Relaxed structures: Ag9In4 with Au on 7 of 36 Ag sites and Sn on 3 of 16 In sites

The cell and atoms relaxed within their starting symmetry. The learned potential PET-MAD chose the sites of any additives.

The crystal (Ag29Au7In13Sn3), relaxed in r2SCAN:
52
Lattice="9.9691 -0.0124 -0.0012 -0.0126 9.9867 0.0025 -0.0011 0.0026 9.9419" pbc="T T T"
Ag 0.013 6.442 0.008
In 3.269 2.902 0.302
In 6.637 7.042 0.384
Ag 1.05 1.036 1.018
Ag 8.916 8.929 1.017
Au 4.995 4.866 1.37
Ag 7.953 4.703 1.628
Ag 1.988 5.241 1.62
Ag 8.192 1.696 1.707
Ag 1.744 8.265 1.753
Ag 5.266 1.583 2.032
Au 4.751 8.548 2.082
Sn 0.302 3.231 2.905
In 9.618 6.74 2.862
In 2.894 0.372 3.304
Ag 3.312 3.296 3.327
Ag 6.656 6.675 3.296
In 7.09 9.6 3.311
Ag 0.005 0.007 3.522
In 3.764 6.323 3.581
In 6.154 3.806 3.751
Ag 8.274 1.983 4.693
Ag 1.605 7.985 4.711
Ag 8.576 4.898 4.837
Ag 1.477 5.095 4.83
Ag 5.054 1.434 4.932
Ag 4.967 8.544 5.025
Au 1.473 2.084 5.237
Au 8.513 7.868 5.211
In 6.375 6.294 6.22
In 3.594 3.638 6.314
Ag 9.939 9.974 6.407
Ag 6.614 3.376 6.61
Ag 3.353 6.599 6.552
Sn 7.012 0.275 6.728
Sn 2.925 9.696 6.727
In 9.606 3.338 7.033
In 0.333 6.625 7.041
Au 4.733 1.625 7.955
Ag 5.23 8.272 7.988
Ag 1.671 1.771 8.204
Ag 8.229 8.181 8.223
Au 2.05 4.777 8.449
Au 7.917 5.225 8.439
Ag 4.999 5.104 8.458
Ag 8.91 1.036 8.888
Ag 1.031 8.923 8.884
In 6.66 2.939 9.617
In 3.268 7.051 9.689
Ag 9.938 3.534 9.93
Ag 3.523 9.973 9.922
Ag 6.412 9.971 9.932
